Relaxed structures from a DFT study of a vacancy of Si in SiC (F-43m)

They can include metastable forms and reference structures, such as a clean host or a free molecule. Learned potentials proposed many of the starting structures, and made any amorphous part.

The perfect supercell (108 C and 108 Si atoms), relaxed in HSE06:
216
Lattice="0 13.0701 0 -13.0701 0 0 0 0 13.0701" pbc="T T T"
Si -8.713 0 0
Si -4.357 0 0
Si 0 0 0
Si -10.892 2.178 0
Si -6.535 2.178 0
Si -2.178 2.178 0
Si -8.713 4.357 0
Si -4.357 4.357 0
Si 0 4.357 0
Si -10.892 6.535 0
Si -6.535 6.535 0
Si -2.178 6.535 0
Si -8.713 8.713 0
Si -4.357 8.713 0
Si 0 8.713 0
Si -10.892 10.892 0
Si -6.535 10.892 0
Si -2.178 10.892 0
C -11.981 1.089 1.089
C -7.624 1.089 1.089
C -3.268 1.089 1.089
C -9.803 3.268 1.089
C -5.446 3.268 1.089
C -1.089 3.268 1.089
C -11.981 5.446 1.089
C -7.624 5.446 1.089
C -3.268 5.446 1.089
C -9.803 7.624 1.089
C -5.446 7.624 1.089
C -1.089 7.624 1.089
C -11.981 9.803 1.089
C -7.624 9.803 1.089
C -3.268 9.803 1.089
C -9.803 11.981 1.089
C -5.446 11.981 1.089
C -1.089 11.981 1.089
Si -10.892 0 2.178
Si -6.535 0 2.178
Si -2.178 0 2.178
Si -8.713 2.178 2.178
Si -4.357 2.178 2.178
Si 0 2.178 2.178
Si -10.892 4.357 2.178
Si -6.535 4.357 2.178
Si -2.178 4.357 2.178
Si -8.713 6.535 2.178
Si -4.357 6.535 2.178
Si 0 6.535 2.178
Si -10.892 8.713 2.178
Si -6.535 8.713 2.178
Si -2.178 8.713 2.178
Si -8.713 10.892 2.178
Si -4.357 10.892 2.178
Si 0 10.892 2.178
C -9.803 1.089 3.268
C -5.446 1.089 3.268
C -1.089 1.089 3.268
C -11.981 3.268 3.268
C -7.624 3.268 3.268
C -3.268 3.268 3.268
C -9.803 5.446 3.268
C -5.446 5.446 3.268
C -1.089 5.446 3.268
C -11.981 7.624 3.268
C -7.624 7.624 3.268
C -3.268 7.624 3.268
C -9.803 9.803 3.268
C -5.446 9.803 3.268
C -1.089 9.803 3.268
C -11.981 11.981 3.268
C -7.624 11.981 3.268
C -3.268 11.981 3.268
Si -8.713 0 4.357
Si -4.357 0 4.357
Si 0 0 4.357
Si -10.892 2.178 4.357
Si -6.535 2.178 4.357
Si -2.178 2.178 4.357
Si -8.713 4.357 4.357
Si -4.357 4.357 4.357
Si 0 4.357 4.357
Si -10.892 6.535 4.357
Si -6.535 6.535 4.357
Si -2.178 6.535 4.357
Si -8.713 8.713 4.357
Si -4.357 8.713 4.357
Si 0 8.713 4.357
Si -10.892 10.892 4.357
Si -6.535 10.892 4.357
Si -2.178 10.892 4.357
C -11.981 1.089 5.446
C -7.624 1.089 5.446
C -3.268 1.089 5.446
C -9.803 3.268 5.446
C -5.446 3.268 5.446
C -1.089 3.268 5.446
C -11.981 5.446 5.446
C -7.624 5.446 5.446
C -3.268 5.446 5.446
C -9.803 7.624 5.446
C -5.446 7.624 5.446
C -1.089 7.624 5.446
C -11.981 9.803 5.446
C -7.624 9.803 5.446
C -3.268 9.803 5.446
C -9.803 11.981 5.446
C -5.446 11.981 5.446
C -1.089 11.981 5.446
Si -10.892 0 6.535
Si -6.535 0 6.535
Si -2.178 0 6.535
Si -8.713 2.178 6.535
Si -4.357 2.178 6.535
Si 0 2.178 6.535
Si -10.892 4.357 6.535
Si -6.535 4.357 6.535
Si -2.178 4.357 6.535
Si -8.713 6.535 6.535
Si -4.357 6.535 6.535
Si 0 6.535 6.535
Si -10.892 8.713 6.535
Si -6.535 8.713 6.535
Si -2.178 8.713 6.535
Si -8.713 10.892 6.535
Si -4.357 10.892 6.535
Si 0 10.892 6.535
C -9.803 1.089 7.624
C -5.446 1.089 7.624
C -1.089 1.089 7.624
C -11.981 3.268 7.624
C -7.624 3.268 7.624
C -3.268 3.268 7.624
C -9.803 5.446 7.624
C -5.446 5.446 7.624
C -1.089 5.446 7.624
C -11.981 7.624 7.624
C -7.624 7.624 7.624
C -3.268 7.624 7.624
C -9.803 9.803 7.624
C -5.446 9.803 7.624
C -1.089 9.803 7.624
C -11.981 11.981 7.624
C -7.624 11.981 7.624
C -3.268 11.981 7.624
Si -8.713 0 8.713
Si -4.357 0 8.713
Si 0 0 8.713
Si -10.892 2.178 8.713
Si -6.535 2.178 8.713
Si -2.178 2.178 8.713
Si -8.713 4.357 8.713
Si -4.357 4.357 8.713
Si 0 4.357 8.713
Si -10.892 6.535 8.713
Si -6.535 6.535 8.713
Si -2.178 6.535 8.713
Si -8.713 8.713 8.713
Si -4.357 8.713 8.713
Si 0 8.713 8.713
Si -10.892 10.892 8.713
Si -6.535 10.892 8.713
Si -2.178 10.892 8.713
C -11.981 1.089 9.803
C -7.624 1.089 9.803
C -3.268 1.089 9.803
C -9.803 3.268 9.803
C -5.446 3.268 9.803
C -1.089 3.268 9.803
C -11.981 5.446 9.803
C -7.624 5.446 9.803
C -3.268 5.446 9.803
C -9.803 7.624 9.803
C -5.446 7.624 9.803
C -1.089 7.624 9.803
C -11.981 9.803 9.803
C -7.624 9.803 9.803
C -3.268 9.803 9.803
C -9.803 11.981 9.803
C -5.446 11.981 9.803
C -1.089 11.981 9.803
Si -10.892 0 10.892
Si -6.535 0 10.892
Si -2.178 0 10.892
Si -8.713 2.178 10.892
Si -4.357 2.178 10.892
Si 0 2.178 10.892
Si -10.892 4.357 10.892
Si -6.535 4.357 10.892
Si -2.178 4.357 10.892
Si -8.713 6.535 10.892
Si -4.357 6.535 10.892
Si 0 6.535 10.892
Si -10.892 8.713 10.892
Si -6.535 8.713 10.892
Si -2.178 8.713 10.892
Si -8.713 10.892 10.892
Si -4.357 10.892 10.892
Si 0 10.892 10.892
C -9.803 1.089 11.981
C -5.446 1.089 11.981
C -1.089 1.089 11.981
C -11.981 3.268 11.981
C -7.624 3.268 11.981
C -3.268 3.268 11.981
C -9.803 5.446 11.981
C -5.446 5.446 11.981
C -1.089 5.446 11.981
C -11.981 7.624 11.981
C -7.624 7.624 11.981
C -3.268 7.624 11.981
C -9.803 9.803 11.981
C -5.446 9.803 11.981
C -1.089 9.803 11.981
C -11.981 11.981 11.981
C -7.624 11.981 11.981
C -3.268 11.981 11.981

A periodic cell (108 C and 107 Si atoms, charge +1, net moment 1 μB), relaxed in HSE06:
215
Lattice="0 13.0701 0 -13.0701 0 0 0 0 13.0701" pbc="T T T"
Si -8.715 0 0
Si -4.36 0 0
Si 0.001 0 0
Si -10.891 2.177 0.001
Si -6.538 2.176 -0.001
Si -2.177 2.176 0.002
Si -13.068 4.353 0.003
Si -8.715 4.354 0
Si -4.357 4.355 0
Si -10.892 6.533 0
Si -6.537 6.534 0
Si -2.177 6.534 0.002
Si -13.068 8.714 0
Si -8.715 8.714 0.001
Si -4.358 8.714 0.002
Si -10.891 10.892 -0.001
Si -6.539 10.894 0.001
Si -2.177 10.893 0
C -11.982 1.089 1.089
C -7.626 1.088 1.089
C -3.267 1.088 1.088
C -9.804 3.267 1.089
C -5.448 3.266 1.087
C -1.09 3.267 1.09
C -11.981 5.444 1.089
C -7.626 5.444 1.087
C -3.268 5.446 1.089
C -9.806 7.624 1.086
C -5.446 7.624 1.089
C -1.087 7.625 1.086
C -11.98 9.803 1.088
C -7.626 9.803 1.088
C -3.267 9.805 1.085
C -9.803 11.981 1.088
C -5.447 11.983 1.085
C -1.089 11.982 1.088
Si -10.891 0.001 2.177
Si -6.538 -0.001 2.176
Si -2.177 0.002 2.176
Si -8.716 2.177 2.177
Si -4.363 2.173 2.173
Si 0 2.178 2.179
Si -10.892 4.355 2.178
Si -6.541 4.352 2.172
Si -2.18 4.357 2.177
Si -13.065 6.539 2.173
Si -8.719 6.532 2.173
Si -4.358 6.535 2.175
Si -10.89 8.715 2.176
Si -6.536 8.715 2.176
Si -2.174 8.719 2.169
Si -13.067 10.895 2.174
Si -8.714 10.892 2.177
Si -4.356 10.899 2.169
C -9.804 1.089 3.267
C -5.448 1.087 3.266
C -1.09 1.09 3.267
C -11.982 3.268 3.268
C -7.626 3.266 3.266
C -3.267 3.263 3.263
C -9.804 5.445 3.267
C -5.45 5.444 3.261
C -1.085 5.445 3.262
C -11.978 7.624 3.265
C -7.632 7.625 3.258
C -3.264 7.631 3.258
C -9.803 9.803 3.266
C -5.446 9.815 3.254
C -1.087 9.805 3.264
C -11.981 11.982 3.266
C -7.626 11.981 3.266
C -3.267 11.984 3.264
Si -4.388 4.346 4.346
Si -6.543 6.519 4.346
Si -2.171 6.564 4.34
Si -13.06 8.72 4.346
Si -4.342 8.728 4.335
Si -2.173 10.902 4.346
Si -13.068 0.003 4.353
Si -8.715 -0.001 4.354
Si -4.357 0 4.355
Si -10.892 2.178 4.355
Si -6.541 2.172 4.353
Si -2.18 2.177 4.357
Si -8.716 4.354 4.354
Si 0.001 4.357 4.357
Si -10.889 6.535 4.355
Si -8.714 8.713 4.354
Si -10.889 10.894 4.352
Si -6.536 10.893 4.354
C -3.151 5.333 5.334
C -5.55 7.745 5.324
C -11.981 1.089 5.445
C -7.626 1.086 5.445
C -3.268 1.089 5.446
C -9.804 3.267 5.445
C -5.45 3.261 5.444
C -1.085 3.262 5.445
C -11.982 5.446 5.446
C -7.624 5.444 5.444
C -9.801 7.623 5.446
C -1.081 7.627 5.441
C -11.978 9.803 5.443
C -7.631 9.81 5.444
C -3.266 9.811 5.438
C -9.805 11.982 5.444
C -5.446 11.98 5.445
C -1.088 11.983 5.443
Si -10.892 0 6.533
Si -6.537 0 6.534
Si -2.177 0.001 6.534
Si -13.065 2.173 6.539
Si -8.719 2.172 6.532
Si -4.358 2.175 6.535
Si -6.543 4.345 6.52
Si -10.889 4.355 6.535
Si -13.063 6.534 6.534
Si -8.712 6.534 6.534
Si -10.888 8.714 6.533
Si -6.545 8.72 6.548
Si -2.152 8.743 6.485
Si -13.06 10.901 6.522
Si -8.718 10.896 6.535
Si -4.357 10.898 6.533
Si -2.171 4.34 6.564
C -9.806 1.086 7.624
C -5.446 1.089 7.624
C -1.087 1.086 7.625
C -11.978 3.265 7.624
C -7.632 3.258 7.625
C -3.264 3.258 7.631
C -9.801 5.445 7.623
C -1.081 5.44 7.627
C -11.981 7.623 7.623
C -7.625 7.626 7.626
C -9.804 9.803 7.624
C -5.45 9.809 7.625
C -1.08 9.811 7.634
C -11.981 11.98 7.625
C -7.627 11.982 7.624
C -3.268 11.98 7.623
C -5.55 5.323 7.745
C -3.088 7.799 7.799
Si -13.068 0 8.714
Si -8.715 0 8.714
Si -4.358 0.001 8.714
Si -10.89 2.175 8.715
Si -6.536 2.176 8.715
Si -2.174 2.169 8.719
Si -13.06 4.346 8.72
Si -4.342 4.335 8.728
Si -8.714 4.354 8.713
Si -10.888 6.533 8.714
Si -6.545 6.548 8.72
Si -2.152 6.484 8.743
Si -13.06 8.713 8.713
Si -8.717 8.715 8.715
Si -4.407 8.739 8.739
Si -10.89 10.892 8.713
Si -6.545 10.9 8.718
Si -2.178 10.902 8.713
C -11.98 1.087 9.803
C -7.626 1.088 9.803
C -3.267 1.085 9.805
C -9.803 3.266 9.803
C -5.446 3.253 9.816
C -1.087 3.264 9.805
C -11.978 5.443 9.803
C -7.631 5.444 9.81
C -3.266 5.438 9.811
C -9.804 7.624 9.803
C -5.45 7.624 9.809
C -1.08 7.634 9.811
C -11.98 9.803 9.803
C -7.626 9.803 9.803
C -3.256 9.809 9.809
C -9.804 11.98 9.802
C -5.448 11.982 9.803
C -1.088 11.981 9.803
Si -10.891 -0.001 10.892
Si -6.539 0.001 10.894
Si -2.177 0 10.893
Si -13.067 2.174 10.895
Si -8.714 2.177 10.892
Si -4.356 2.169 10.9
Si -2.173 4.346 10.902
Si -10.889 4.352 10.894
Si -6.536 4.353 10.893
Si -13.06 6.522 10.901
Si -8.718 6.535 10.896
Si -4.357 6.533 10.898
Si -10.89 8.713 10.892
Si -6.545 8.717 10.9
Si -2.178 8.713 10.902
Si -13.069 10.892 10.892
Si -8.716 10.893 10.893
Si -4.369 10.9 10.901
C -9.803 1.088 11.981
C -5.447 1.085 11.983
C -1.089 1.088 11.982
C -11.981 3.266 11.982
C -7.626 3.266 11.981
C -3.267 3.264 11.984
C -9.805 5.444 11.982
C -5.446 5.445 11.98
C -1.088 5.443 11.983
C -11.981 7.625 11.98
C -7.627 7.623 11.983
C -3.268 7.623 11.981
C -9.804 9.802 11.98
C -5.448 9.802 11.982
C -1.088 9.803 11.981
C -11.981 11.98 11.98
C -7.626 11.981 11.981
C -3.266 11.98 11.98

A periodic cell (108 C and 107 Si atoms, charge -1, net moment 3 μB), relaxed in HSE06:
215
Lattice="0 13.0701 0 -13.0701 0 0 0 0 13.0701" pbc="T T T"
Si -8.713 0 0
Si -4.356 0 0
Si -0.001 0 0
Si -10.889 2.176 0
Si -6.537 2.176 0
Si -2.178 2.184 0
Si -8.713 4.357 0
Si -0.008 4.364 0.005
Si -10.898 6.535 0
Si -6.529 6.535 0
Si -8.713 8.713 0
Si -4.349 8.705 0.005
Si -10.889 10.894 0
Si -6.537 10.894 0
Si -2.178 10.885 0
C -11.979 1.087 1.091
C -7.627 1.087 1.089
C -3.267 1.09 1.089
C -9.801 3.266 1.091
C -5.454 3.259 1.085
C -1.086 3.264 1.092
C -11.977 5.442 1.093
C -7.624 5.446 1.089
C -9.803 7.624 1.089
C -5.45 7.627 1.092
C -11.973 9.811 1.085
C -7.626 9.804 1.091
C -3.271 9.806 1.093
C -9.8 11.983 1.089
C -5.447 11.983 1.091
C -1.089 11.98 1.089
C -3.361 5.352 1.183
C -0.996 7.718 1.183
Si -10.892 -0.001 2.178
Si -6.535 0.001 2.178
Si -2.178 0 2.178
Si -8.712 2.178 2.178
Si -4.356 2.183 2.177
Si -0.001 2.179 2.178
Si -10.892 4.357 2.178
Si -6.53 4.358 2.177
Si -2.173 4.364 2.17
Si -8.713 6.535 2.178
Si -4.349 6.54 2.17
Si -0.008 6.53 2.17
Si -10.897 8.712 2.177
Si -6.535 8.713 2.178
Si -2.184 8.705 2.17
Si -8.714 10.891 2.178
Si -4.356 10.891 2.178
Si -0.001 10.887 2.177
C -9.802 1.089 3.268
C -5.446 1.089 3.268
C -1.088 1.087 3.269
C -11.98 3.266 3.269
C -7.624 3.267 3.268
C -3.264 3.259 3.276
C -9.801 5.444 3.269
C -5.454 5.45 3.276
C -1.086 5.443 3.271
C -11.973 7.62 3.276
C -7.626 7.625 3.269
C -3.271 7.627 3.271
C -9.803 9.803 3.268
C -5.447 9.804 3.269
C -1.093 9.811 3.276
C -11.981 11.981 3.268
C -7.625 11.981 3.268
C -3.269 11.983 3.269
Si -8.713 0 4.357
Si -4.357 0.001 4.357
Si 0 -0.001 4.357
Si -10.892 2.178 4.357
Si -6.534 2.179 4.356
Si -2.178 2.176 4.359
Si -8.712 4.356 4.357
Si -4.356 4.358 4.352
Si -0.001 4.357 4.356
Si -10.89 6.535 4.359
Si -6.537 6.535 4.359
Si -2.178 6.535 4.35
Si -8.714 8.713 4.357
Si -4.356 8.713 4.356
Si -0.001 8.712 4.352
Si -10.893 10.891 4.356
Si -6.535 10.892 4.357
Si -2.178 10.894 4.359
C -11.98 1.089 5.446
C -7.624 1.089 5.446
C -3.268 1.087 5.448
C -9.802 3.267 5.446
C -5.446 3.267 5.446
C -1.088 3.266 5.448
C -11.979 5.444 5.448
C -7.627 5.446 5.448
C -3.267 5.446 5.445
C -9.8 7.624 5.448
C -5.447 7.626 5.448
C -1.089 7.624 5.445
C -11.981 9.803 5.446
C -7.625 9.803 5.446
C -3.269 9.804 5.448
C -9.803 11.981 5.446
C -5.447 11.981 5.446
C -1.089 11.983 5.448
Si -10.892 0 6.535
Si -6.535 0 6.535
Si -2.178 0 6.535
Si -8.713 2.178 6.535
Si -4.357 2.178 6.534
Si 0 2.178 6.536
Si -10.892 4.356 6.536
Si -6.535 4.356 6.534
Si -2.178 4.357 6.535
Si -8.713 6.535 6.535
Si -4.356 6.535 6.535
Si -0.001 6.535 6.535
Si -10.892 8.713 6.534
Si -6.535 8.713 6.536
Si -2.178 8.713 6.535
Si -8.713 10.892 6.535
Si -4.357 10.891 6.536
Si 0 10.891 6.534
C -9.803 1.089 7.624
C -5.447 1.089 7.624
C -1.089 1.087 7.622
C -11.981 3.267 7.625
C -7.625 3.267 7.624
C -3.269 3.266 7.622
C -9.8 5.446 7.622
C -5.447 5.444 7.622
C -1.089 5.446 7.625
C -11.979 7.626 7.622
C -7.627 7.624 7.622
C -3.267 7.624 7.625
C -9.802 9.803 7.624
C -5.446 9.803 7.625
C -1.088 9.804 7.622
C -11.98 11.981 7.624
C -7.624 11.981 7.624
C -3.268 11.983 7.622
Si -8.713 0 8.714
Si -4.357 -0.001 8.714
Si 0 0.001 8.714
Si -10.893 2.179 8.714
Si -6.535 2.178 8.713
Si -2.178 2.176 8.711
Si -8.714 4.356 8.714
Si -4.356 4.357 8.714
Si -0.001 4.358 8.718
Si -10.889 6.535 8.711
Si -6.537 6.535 8.711
Si -2.178 6.535 8.72
Si -8.712 8.713 8.714
Si -4.356 8.712 8.718
Si -0.001 8.713 8.714
Si -10.892 10.892 8.713
Si -6.534 10.891 8.714
Si -2.178 10.894 8.711
C -11.981 1.089 9.802
C -7.625 1.089 9.802
C -3.269 1.087 9.801
C -9.803 3.267 9.802
C -5.447 3.266 9.801
C -1.093 3.259 9.794
C -11.973 5.45 9.794
C -7.626 5.444 9.801
C -3.271 5.442 9.799
C -9.801 7.626 9.801
C -5.454 7.62 9.794
C -1.086 7.627 9.799
C -11.98 9.804 9.801
C -7.624 9.803 9.802
C -3.264 9.811 9.794
C -9.802 11.981 9.802
C -5.446 11.981 9.802
C -1.088 11.983 9.801
Si -10.892 0.001 10.892
Si -6.535 -0.001 10.892
Si -2.178 0 10.893
Si -8.714 2.178 10.892
Si -4.356 2.179 10.892
Si -0.001 2.183 10.893
Si -10.897 4.358 10.893
Si -6.535 4.357 10.892
Si -2.184 4.364 10.9
Si -8.713 6.535 10.893
Si -4.349 6.53 10.9
Si -0.008 6.54 10.9
Si -10.892 8.713 10.892
Si -6.53 8.712 10.893
Si -2.173 8.705 10.9
Si -8.712 10.891 10.892
Si -4.356 10.887 10.893
Si -0.001 10.891 10.892
C -0.996 5.352 11.887
C -3.361 7.718 11.887
C -9.8 1.087 11.981
C -5.447 1.087 11.98
C -1.089 1.09 11.981
C -11.973 3.259 11.985
C -7.626 3.266 11.98
C -3.271 3.264 11.978
C -9.803 5.446 11.981
C -5.45 5.443 11.978
C -11.977 7.627 11.978
C -7.624 7.624 11.981
C -9.801 9.804 11.98
C -5.454 9.811 11.985
C -1.086 9.806 11.978
C -11.979 11.983 11.98
C -7.627 11.983 11.981
C -3.267 11.98 11.981
Si -4.349 4.364 13.065
Si -0.008 8.705 13.065

A periodic cell (108 C and 107 Si atoms), relaxed in HSE06:
215
Lattice="0 13.0701 0 -13.0701 0 0 0 0 13.0701" pbc="T T T"
Si -13.068 0 0
Si -8.714 0 0
Si -4.356 0 0
Si -10.891 2.178 0
Si -2.176 2.177 0.001
Si -13.068 4.355 0.001
Si -4.356 4.356 0
Si -10.891 6.535 0
Si -6.535 6.535 0
Si -2.177 6.535 0
Si -8.714 8.715 0.001
Si -4.356 8.714 0
Si -10.891 10.892 0
Si -6.536 10.893 0.001
Si -2.176 10.893 -0.001
C -11.98 1.089 1.089
C -7.625 1.089 1.088
C -3.266 1.086 1.086
C -9.803 3.267 1.089
C -5.447 3.265 1.086
C -1.087 3.267 1.089
C -11.978 5.445 1.087
C -7.626 5.445 1.086
C -3.267 5.446 1.089
C -9.804 7.625 1.087
C -5.445 7.624 1.089
C -1.086 7.625 1.086
C -11.98 9.803 1.089
C -7.625 9.803 1.089
C -3.265 9.805 1.086
C -9.802 11.981 1.089
C -5.446 11.984 1.086
C -1.087 11.981 1.088
Si -10.891 0 2.178
Si -6.536 -0.001 2.177
Si -2.176 0.001 2.177
Si -8.715 2.177 2.177
Si -4.358 2.171 2.171
Si 0.001 2.178 2.178
Si -10.892 4.356 2.178
Si -6.538 4.353 2.173
Si -2.178 4.355 2.177
Si -13.065 6.536 2.173
Si -8.717 6.534 2.173
Si -4.356 6.535 2.177
Si -10.891 8.714 2.178
Si -6.534 8.715 2.177
Si -2.174 8.717 2.173
Si -13.068 10.893 2.177
Si -8.713 10.892 2.178
Si -4.354 10.899 2.171
C -9.803 1.089 3.267
C -5.447 1.086 3.265
C -1.087 1.089 3.266
C -11.98 3.267 3.267
C -7.625 3.265 3.265
C -3.268 3.255 3.254
C -9.803 5.445 3.267
C -5.449 5.441 3.26
C -1.081 5.446 3.258
C -11.979 7.625 3.267
C -7.631 7.624 3.258
C -3.264 7.629 3.26
C -9.802 9.803 3.267
C -5.444 9.815 3.254
C -1.087 9.805 3.265
C -11.98 11.981 3.267
C -7.625 11.981 3.266
C -3.265 11.984 3.265
Si -4.373 4.342 4.342
Si -6.538 6.519 4.347
Si -2.174 6.551 4.347
Si -4.339 8.728 4.342
Si -13.068 0.001 4.355
Si -8.714 -0.001 4.355
Si -4.356 0 4.356
Si -10.892 2.178 4.356
Si -6.538 2.173 4.353
Si -2.178 2.177 4.355
Si -8.715 4.354 4.354
Si -0.001 4.357 4.356
Si -10.891 6.535 4.357
Si -13.068 8.716 4.354
Si -8.712 8.713 4.356
Si -10.891 10.892 4.355
Si -6.534 10.893 4.355
Si -2.174 10.897 4.353
C -3.157 5.323 5.323
C -5.555 7.747 5.323
C -11.978 1.088 5.445
C -7.626 1.087 5.444
C -3.267 1.089 5.445
C -9.803 3.267 5.445
C -5.449 3.26 5.441
C -1.081 3.259 5.446
C -11.982 5.446 5.446
C -7.624 5.443 5.443
C -9.8 7.624 5.446
C -1.089 7.627 5.443
C -11.979 9.803 5.445
C -7.631 9.812 5.446
C -3.264 9.81 5.441
C -9.804 11.983 5.445
C -5.445 11.981 5.445
C -1.086 11.983 5.444
Si -10.891 0 6.535
Si -6.535 0 6.535
Si -2.177 0 6.535
Si -13.065 2.174 6.536
Si -8.717 2.174 6.533
Si -4.356 2.178 6.535
Si -6.538 4.347 6.519
Si -10.891 4.357 6.535
Si -8.709 6.535 6.535
Si -0.003 6.535 6.535
Si -10.891 8.713 6.535
Si -2.174 8.723 6.519
Si -13.065 10.896 6.533
Si -8.717 10.896 6.536
Si -4.356 10.892 6.535
Si -2.174 4.347 6.55
Si -6.539 8.723 6.55
C -9.804 1.088 7.624
C -5.445 1.089 7.624
C -1.086 1.087 7.625
C -11.979 3.267 7.625
C -7.631 3.259 7.624
C -3.264 3.26 7.629
C -9.8 5.446 7.623
C -1.089 5.443 7.627
C -11.982 7.624 7.623
C -7.624 7.627 7.627
C -9.803 9.803 7.625
C -5.449 9.81 7.629
C -1.081 9.812 7.624
C -11.978 11.982 7.624
C -7.626 11.983 7.625
C -3.267 11.981 7.624
C -5.555 5.323 7.747
C -3.157 7.747 7.747
Si -13.068 -0.001 8.714
Si -8.714 0.001 8.714
Si -4.356 0 8.714
Si -10.891 2.178 8.714
Si -6.534 2.177 8.714
Si -2.174 2.173 8.717
Si -4.339 4.342 8.727
Si -13.068 4.354 8.715
Si -8.712 4.357 8.713
Si -10.891 6.535 8.713
Si -2.174 6.519 8.723
Si -6.539 6.551 8.723
Si -8.715 8.716 8.715
Si -4.373 8.728 8.727
Si -0.001 8.713 8.713
Si -10.892 10.892 8.714
Si -6.538 10.897 8.717
Si -2.178 10.893 8.714
C -11.98 1.089 9.803
C -7.625 1.089 9.803
C -3.265 1.086 9.805
C -9.802 3.267 9.803
C -5.444 3.255 9.815
C -1.087 3.265 9.804
C -11.979 5.445 9.803
C -7.631 5.446 9.811
C -3.264 5.441 9.81
C -9.803 7.625 9.803
C -5.449 7.629 9.81
C -1.081 7.624 9.811
C -11.98 9.803 9.803
C -7.625 9.805 9.804
C -3.268 9.815 9.815
C -9.803 11.981 9.803
C -5.447 11.984 9.805
C -1.087 11.981 9.803
Si -10.891 0 10.892
Si -6.536 0.001 10.893
Si -2.176 -0.001 10.893
Si -13.068 2.177 10.893
Si -8.713 2.178 10.891
Si -4.354 2.171 10.899
Si -10.891 4.356 10.892
Si -6.534 4.355 10.892
Si -2.174 4.353 10.897
Si -13.065 6.534 10.896
Si -8.717 6.536 10.896
Si -4.356 6.535 10.892
Si -10.892 8.714 10.892
Si -6.538 8.717 10.897
Si -2.178 8.715 10.892
Si -8.715 10.893 10.893
Si -4.358 10.899 10.899
Si 0.001 10.892 10.891
C -9.802 1.089 11.981
C -5.446 1.086 11.984
C -1.087 1.089 11.981
C -11.98 3.267 11.981
C -7.625 3.267 11.981
C -3.265 3.265 11.984
C -9.804 5.445 11.982
C -5.445 5.446 11.981
C -1.086 5.445 11.983
C -11.978 7.625 11.982
C -7.626 7.625 11.983
C -3.267 7.624 11.981
C -9.803 9.803 11.981
C -5.447 9.805 11.984
C -1.087 9.803 11.981
C -11.98 11.981 11.981
C -7.625 11.981 11.981
C -3.266 11.984 11.984
Si -6.536 2.177 13.069
Si -8.714 4.355 13.069
Si -13.068 8.715 13.069
